Relaxed structures from a DFT study of SiH3CH2CHCH2 adsorbed on Ni/Si-terminated NiSi(111)

They can include metastable forms and reference structures, such as a clean host or a free molecule. Learned potentials proposed many of the starting structures, and made any amorphous part.

A slab (C3H8Ni42Si49), relaxed in rev-vdW-DF2 with the first 51 atoms held:
102
Lattice="12.2077 0 0 -3.6401 9.4845 0 0 0 27.5" pbc="T T F"
Si 10.925 0.632 6
Si 5.643 3.794 6
Si 0.36 6.955 6
Ni 10.224 2.833 6.214
Ni 4.942 5.995 6.214
Ni -0.341 9.156 6.214
Si 5.426 0.475 6.349
Si 0.144 3.637 6.349
Si 7.069 6.798 6.349
Si 1.746 1.488 6.425
Si 8.671 4.65 6.425
Si 3.389 7.811 6.425
Ni 3.874 2.291 6.56
Ni -1.409 5.453 6.56
Ni 5.516 8.614 6.56
Si 8.455 1.331 6.774
Si 3.172 4.492 6.774
Si -2.11 7.654 6.774
Ni 6.365 2.25 7.511
Ni 1.083 5.412 7.511
Ni 8.008 8.573 7.511
Ni -0.119 1.743 7.78
Ni 6.806 4.905 7.78
Ni 1.523 8.066 7.78
Si 9.998 2.662 8.517
Si 4.716 5.824 8.517
Si -0.567 8.985 8.517
Ni 2.372 1.702 8.731
Ni 9.297 4.863 8.731
Ni 4.015 8.025 8.731
Si 6.102 0.357 8.942
Si 4.499 2.505 8.866
Si 0.82 3.518 8.942
Si -0.783 5.667 8.866
Si 7.745 6.68 8.942
Si 6.142 8.828 8.866
Ni 8.229 1.16 9.077
Ni 2.947 4.321 9.077
Ni -2.336 7.483 9.077
Si 0.603 0.2 9.291
Si 7.528 3.361 9.291
Si 2.246 6.522 9.291
Ni 10.721 1.119 10.028
Ni 5.438 4.28 10.028
Ni 0.156 7.441 10.028
Ni 4.236 0.612 10.296
Ni -1.046 3.773 10.296
Ni 5.879 6.934 10.296
Si 2.147 1.531 11.033
Si 9.072 4.692 11.033
Si 3.789 7.854 11.033
Ni 6.722 0.572 11.236
Ni 8.376 6.882 11.232
Ni 1.426 3.727 11.269
Si 8.847 1.367 11.39
Si 3.573 4.49 11.418
Si -1.694 7.679 11.415
Si 5.187 2.368 11.521
Si -0.106 5.54 11.465
Si 6.828 8.695 11.453
Ni 0.397 0.007 11.569
Ni 7.323 3.191 11.591
Ni 2.026 6.333 11.586
Si -0.313 2.223 11.772
Si 6.595 5.395 11.774
Si 1.343 8.559 11.794
Ni 4.47 6.287 12.531
Ni 9.717 3.128 12.638
Ni -0.775 9.469 12.552
Ni -1.998 5.768 12.815
Ni 4.941 8.882 12.811
Ni 3.294 2.614 12.885
Si 8.188 6.549 13.619
Si 6.628 0.351 13.654
Si 1.223 3.439 13.681
Ni 0.431 5.67 13.694
Ni 7.421 8.79 13.664
Ni 5.82 2.57 13.755
Si 0.965 0.022 13.935
Si 9.578 1.119 13.855
Ni -0.482 1.829 13.945
Ni 6.36 5.072 13.942
Si 2.569 6.36 13.946
Si 4.197 4.406 14.04
Si -1.029 7.542 14.002
Ni 1.177 8.202 13.985
Si 4.269 0.931 14.218
Si 7.951 3.463 14.177
Si 5.831 7.245 14.233
Si -1.168 4.111 14.289
C 8.794 3.461 15.964
C 10.13 4.223 15.973
H 9.024 2.387 16.117
H 9.946 5.301 16.124
H 5.228 2.857 16.776
H -1.438 3.879 16.804
H 7.396 4.901 16.836
C 7.844 3.921 17.086
H 6.979 1.302 17.399
Si 6.478 2.701 17.577
H 8.442 4.086 18.002
H 6.14 2.912 19.017

A slab (C3H8Ni42Si49), relaxed in rev-vdW-DF2 with the first 51 atoms held:
102
Lattice="12.2077 0 0 -3.6401 9.4845 0 0 0 27.5" pbc="T T F"
Si 10.925 0.632 6
Si 5.643 3.794 6
Si 0.36 6.955 6
Ni 10.224 2.833 6.214
Ni 4.942 5.995 6.214
Ni -0.341 9.156 6.214
Si 5.426 0.475 6.349
Si 0.144 3.637 6.349
Si 7.069 6.798 6.349
Si 1.746 1.488 6.425
Si 8.671 4.65 6.425
Si 3.389 7.811 6.425
Ni 3.874 2.291 6.56
Ni -1.409 5.453 6.56
Ni 5.516 8.614 6.56
Si 8.455 1.331 6.774
Si 3.172 4.492 6.774
Si -2.11 7.654 6.774
Ni 6.365 2.25 7.511
Ni 1.083 5.412 7.511
Ni 8.008 8.573 7.511
Ni -0.119 1.743 7.78
Ni 6.806 4.905 7.78
Ni 1.523 8.066 7.78
Si 9.998 2.662 8.517
Si 4.716 5.824 8.517
Si -0.567 8.985 8.517
Ni 2.372 1.702 8.731
Ni 9.297 4.863 8.731
Ni 4.015 8.025 8.731
Si 6.102 0.357 8.942
Si 4.499 2.505 8.866
Si 0.82 3.518 8.942
Si -0.783 5.667 8.866
Si 7.745 6.68 8.942
Si 6.142 8.828 8.866
Ni 8.229 1.16 9.077
Ni 2.947 4.321 9.077
Ni -2.336 7.483 9.077
Si 0.603 0.2 9.291
Si 7.528 3.361 9.291
Si 2.246 6.522 9.291
Ni 10.721 1.119 10.028
Ni 5.438 4.28 10.028
Ni 0.156 7.441 10.028
Ni 4.236 0.612 10.296
Ni -1.046 3.773 10.296
Ni 5.879 6.934 10.296
Si 2.147 1.531 11.033
Si 9.072 4.692 11.033
Si 3.789 7.854 11.033
Ni 1.451 3.72 11.236
Ni 8.365 6.895 11.235
Ni 6.709 0.564 11.262
Si 8.856 1.327 11.419
Si 3.59 4.515 11.419
Si -1.715 7.686 11.393
Si 5.176 2.378 11.466
Si -0.097 5.535 11.45
Si 6.83 8.691 11.524
Ni 0.4 0.029 11.593
Ni 7.308 3.171 11.584
Ni 2.041 6.329 11.571
Si -0.332 2.233 11.774
Si 6.625 5.396 11.792
Si 1.33 8.544 11.767
Ni 9.749 3.124 12.531
Ni 4.51 6.308 12.556
Ni -0.841 9.451 12.626
Ni 3.283 2.601 12.825
Ni -1.983 5.724 12.808
Ni 4.936 8.936 12.884
Si 1.262 3.387 13.621
Si 6.511 0.277 13.677
Ni 5.714 2.509 13.69
Ni 0.493 5.63 13.661
Si 8.27 6.67 13.65
Ni 7.471 8.894 13.761
Ni -0.572 1.91 13.941
Si 7.849 3.192 13.944
Si 2.608 6.338 13.939
Si -0.999 7.448 13.872
Ni 1.16 8.142 13.937
Si 4.256 4.379 14.005
Ni 6.462 5.041 13.983
Si 9.475 1.238 14.053
Si 1.044 0.324 14.163
Si -1.094 4.084 14.222
Si 5.918 7.261 14.224
Si 4.127 0.932 14.28
C 1.868 0.408 15.933
C 3.283 1.014 16.02
H 3.181 2.106 16.167
H -1.755 8.848 16.293
H 6.844 0.659 16.565
H 1.166 0.96 16.581
H 0.595 8.818 17.023
C 4.103 0.42 17.18
H 5.754 2.664 17.395
Si 5.809 1.175 17.515
H 3.522 0.521 18.116
H 6.229 0.806 18.9

A slab (C3H8Ni42Si49), relaxed in rev-vdW-DF2 with the first 51 atoms held:
102
Lattice="12.2077 0 0 -3.6401 9.4845 0 0 0 27.5" pbc="T T F"
Si 10.925 0.632 6
Si 5.643 3.794 6
Si 0.36 6.955 6
Ni 10.224 2.833 6.214
Ni 4.942 5.995 6.214
Ni -0.341 9.156 6.214
Si 5.426 0.475 6.349
Si 0.144 3.637 6.349
Si 7.069 6.798 6.349
Si 1.746 1.488 6.425
Si 8.671 4.65 6.425
Si 3.389 7.811 6.425
Ni 3.874 2.291 6.56
Ni -1.409 5.453 6.56
Ni 5.516 8.614 6.56
Si 8.455 1.331 6.774
Si 3.172 4.492 6.774
Si -2.11 7.654 6.774
Ni 6.365 2.25 7.511
Ni 1.083 5.412 7.511
Ni 8.008 8.573 7.511
Ni -0.119 1.743 7.78
Ni 6.806 4.905 7.78
Ni 1.523 8.066 7.78
Si 9.998 2.662 8.517
Si 4.716 5.824 8.517
Si -0.567 8.985 8.517
Ni 2.372 1.702 8.731
Ni 9.297 4.863 8.731
Ni 4.015 8.025 8.731
Si 6.102 0.357 8.942
Si 4.499 2.505 8.866
Si 0.82 3.518 8.942
Si -0.783 5.667 8.866
Si 7.745 6.68 8.942
Si 6.142 8.828 8.866
Ni 8.229 1.16 9.077
Ni 2.947 4.321 9.077
Ni -2.336 7.483 9.077
Si 0.603 0.2 9.291
Si 7.528 3.361 9.291
Si 2.246 6.522 9.291
Ni 10.721 1.119 10.028
Ni 5.438 4.28 10.028
Ni 0.156 7.441 10.028
Ni 4.236 0.612 10.296
Ni -1.046 3.773 10.296
Ni 5.879 6.934 10.296
Si 2.147 1.531 11.033
Si 9.072 4.692 11.033
Si 3.789 7.854 11.033
Ni 6.719 0.563 11.232
Ni 1.434 3.736 11.264
Ni 8.355 6.888 11.279
Si 8.834 1.371 11.372
Si 3.582 4.496 11.427
Si -1.7 7.666 11.421
Si 6.822 8.709 11.423
Si 5.176 2.367 11.539
Si -0.111 5.539 11.476
Ni 0.397 0.006 11.576
Ni 7.305 3.188 11.642
Ni 2.025 6.337 11.596
Si 6.588 5.393 11.737
Si -0.282 2.228 11.758
Si 1.324 8.553 11.79
Ni -0.775 9.461 12.539
Ni 9.772 3.109 12.583
Ni 4.458 6.297 12.585
Ni -2.011 5.751 12.836
Ni 4.939 8.898 12.801
Ni 3.304 2.595 12.896
Si 6.589 0.272 13.618
Ni 7.447 8.745 13.617
Si 1.238 3.446 13.676
Ni 0.423 5.668 13.711
Si 8.143 6.506 13.654
Si 9.673 1.073 13.79
Ni -0.438 1.82 13.935
Ni 5.858 2.533 13.887
Ni 6.333 5.042 13.881
Si -2.66 9.482 13.938
Si 7.995 3.527 14.014
Si 4.161 4.398 14.013
Si 2.554 6.385 13.974
Si -1.04 7.533 14.006
Ni 1.155 8.202 13.99
Si 4.215 0.921 14.268
Si -1.169 4.095 14.31
Si 5.775 7.282 14.265
H 5.372 7.351 15.715
C 8.755 3.349 15.809
H 9.022 2.271 15.872
C 10.054 4.143 15.977
Si 6.134 2.461 16.195
H 9.838 5.21 16.16
H 6.491 1.074 16.662
H 7.264 4.64 16.747
C 7.585 3.583 16.766
H 10.658 3.768 16.819
H 4.883 2.854 16.928
H 7.853 3.325 17.808

A slab (C3H8Ni42Si49), relaxed in rev-vdW-DF2 with the first 51 atoms held:
102
Lattice="12.2077 0 0 -3.6401 9.4845 0 0 0 27.5" pbc="T T F"
Si 10.925 0.632 6
Si 5.643 3.794 6
Si 0.36 6.955 6
Ni 10.224 2.833 6.214
Ni 4.942 5.995 6.214
Ni -0.341 9.156 6.214
Si 5.426 0.475 6.349
Si 0.144 3.637 6.349
Si 7.069 6.798 6.349
Si 1.746 1.488 6.425
Si 8.671 4.65 6.425
Si 3.389 7.811 6.425
Ni 3.874 2.291 6.56
Ni -1.409 5.453 6.56
Ni 5.516 8.614 6.56
Si 8.455 1.331 6.774
Si 3.172 4.492 6.774
Si -2.11 7.654 6.774
Ni 6.365 2.25 7.511
Ni 1.083 5.412 7.511
Ni 8.008 8.573 7.511
Ni -0.119 1.743 7.78
Ni 6.806 4.905 7.78
Ni 1.523 8.066 7.78
Si 9.998 2.662 8.517
Si 4.716 5.824 8.517
Si -0.567 8.985 8.517
Ni 2.372 1.702 8.731
Ni 9.297 4.863 8.731
Ni 4.015 8.025 8.731
Si 6.102 0.357 8.942
Si 4.499 2.505 8.866
Si 0.82 3.518 8.942
Si -0.783 5.667 8.866
Si 7.745 6.68 8.942
Si 6.142 8.828 8.866
Ni 8.229 1.16 9.077
Ni 2.947 4.321 9.077
Ni -2.336 7.483 9.077
Si 0.603 0.2 9.291
Si 7.528 3.361 9.291
Si 2.246 6.522 9.291
Ni 10.721 1.119 10.028
Ni 5.438 4.28 10.028
Ni 0.156 7.441 10.028
Ni 4.236 0.612 10.296
Ni -1.046 3.773 10.296
Ni 5.879 6.934 10.296
Si 2.147 1.531 11.033
Si 9.072 4.692 11.033
Si 3.789 7.854 11.033
Ni 6.722 0.572 11.235
Ni 8.376 6.882 11.233
Ni 1.426 3.727 11.268
Si 8.849 1.365 11.391
Si 3.573 4.49 11.418
Si -1.693 7.68 11.417
Si 5.187 2.368 11.522
Si -0.107 5.54 11.466
Si 6.828 8.696 11.452
Ni 0.398 0.007 11.57
Ni 7.324 3.19 11.592
Ni 2.025 6.333 11.586
Si -0.312 2.222 11.77
Si 6.595 5.395 11.773
Si 1.342 8.558 11.793
Ni 4.466 6.287 12.533
Ni 9.724 3.128 12.628
Ni -0.774 9.471 12.558
Ni -1.999 5.767 12.82
Ni 4.941 8.886 12.808
Ni 3.293 2.613 12.882
Si 8.185 6.553 13.617
Si 6.628 0.352 13.65
Si 1.225 3.44 13.68
Ni 0.431 5.671 13.694
Ni 7.417 8.795 13.663
Ni 5.823 2.574 13.757
Si 0.963 0.023 13.936
Si 9.569 1.125 13.866
Ni -0.485 1.829 13.943
Ni 6.352 5.076 13.939
Si 2.567 6.361 13.945
Si 4.193 4.4 14.046
Si -1.029 7.543 14.002
Ni 1.177 8.206 13.984
Si 4.274 0.94 14.225
Si 7.962 3.482 14.158
Si 5.828 7.25 14.228
Si -1.165 4.107 14.285
C 8.778 3.529 15.965
C 10.159 4.202 15.985
H 8.913 2.451 16.183
H 10.047 5.283 16.184
H -1.405 3.791 16.78
H 7.623 5.191 16.772
H 6.803 3.635 16.879
C 7.791 4.119 16.983
Si 8.336 3.92 18.785
H 8.678 2.488 19.04
H 9.537 4.753 19.086
H 7.229 4.329 19.699

A slab (C3H8Ni42Si49), relaxed in rev-vdW-DF2 with the first 51 atoms held:
102
Lattice="12.2077 0 0 -3.6401 9.4845 0 0 0 27.5" pbc="T T F"
Si 10.925 0.632 6
Si 5.643 3.794 6
Si 0.36 6.955 6
Ni 10.224 2.833 6.214
Ni 4.942 5.995 6.214
Ni -0.341 9.156 6.214
Si 5.426 0.475 6.349
Si 0.144 3.637 6.349
Si 7.069 6.798 6.349
Si 1.746 1.488 6.425
Si 8.671 4.65 6.425
Si 3.389 7.811 6.425
Ni 3.874 2.291 6.56
Ni -1.409 5.453 6.56
Ni 5.516 8.614 6.56
Si 8.455 1.331 6.774
Si 3.172 4.492 6.774
Si -2.11 7.654 6.774
Ni 6.365 2.25 7.511
Ni 1.083 5.412 7.511
Ni 8.008 8.573 7.511
Ni -0.119 1.743 7.78
Ni 6.806 4.905 7.78
Ni 1.523 8.066 7.78
Si 9.998 2.662 8.517
Si 4.716 5.824 8.517
Si -0.567 8.985 8.517
Ni 2.372 1.702 8.731
Ni 9.297 4.863 8.731
Ni 4.015 8.025 8.731
Si 6.102 0.357 8.942
Si 4.499 2.505 8.866
Si 0.82 3.518 8.942
Si -0.783 5.667 8.866
Si 7.745 6.68 8.942
Si 6.142 8.828 8.866
Ni 8.229 1.16 9.077
Ni 2.947 4.321 9.077
Ni -2.336 7.483 9.077
Si 0.603 0.2 9.291
Si 7.528 3.361 9.291
Si 2.246 6.522 9.291
Ni 10.721 1.119 10.028
Ni 5.438 4.28 10.028
Ni 0.156 7.441 10.028
Ni 4.236 0.612 10.296
Ni -1.046 3.773 10.296
Ni 5.879 6.934 10.296
Si 2.147 1.531 11.033
Si 9.072 4.692 11.033
Si 3.789 7.854 11.033
Ni 6.741 0.559 11.211
Ni 1.44 3.733 11.237
Ni 8.351 6.886 11.266
Si 8.873 1.358 11.416
Si 3.572 4.516 11.401
Si -1.71 7.649 11.418
Si 5.187 2.366 11.465
Si -0.092 5.53 11.52
Si 6.812 8.701 11.47
Ni 0.381 0.007 11.582
Ni 7.318 3.167 11.57
Ni 2.045 6.355 11.597
Si -0.307 2.232 11.792
Si 6.606 5.382 11.77
Si 1.325 8.56 11.769
Ni -0.816 9.446 12.528
Ni 9.783 3.149 12.557
Ni 4.456 6.291 12.602
Ni 3.297 2.565 12.809
Ni 4.921 8.94 12.835
Ni -1.987 5.772 12.882
Si 6.548 0.282 13.595
Si 1.332 3.481 13.643
Ni 5.734 2.5 13.693
Si 8.149 6.598 13.675
Ni 7.359 8.829 13.695
Ni 0.539 5.713 13.761
Si 0.93 0.025 13.937
Si 7.865 3.17 13.937
Si 4.211 4.329 13.928
Ni 6.425 4.987 13.932
Ni 1.105 8.198 13.923
Si 9.529 1.227 14.009
Ni -0.47 1.873 13.985
Si -1.069 7.554 14.049
Si 4.192 0.895 14.221
Si -1.018 4.091 14.225
Si 2.7 6.491 14.19
Si 5.75 7.271 14.263
C 3.455 6.968 15.936
C 4.981 7.148 16.043
H 2.949 7.906 16.215
H 5.426 6.226 16.46
H 4.968 9.278 16.516
H 3.085 6.191 16.629
C 5.397 8.342 16.921
H 6.494 8.478 16.89
Si 4.894 8.175 18.738
H 3.409 8.177 18.892
H 5.424 6.885 19.275
H 5.46 9.307 19.529
